Relaxed crystal structures

Hf2Cd (I4/mmm), relaxed in r2SCAN:
{"group": "I4/mmm", "cell": {"a": 3.065, "c": 13.796}, "sites": [["Hf", "4e", 0, 0, 0.3279], ["Cd", "2a", 0, 0, 0]]}
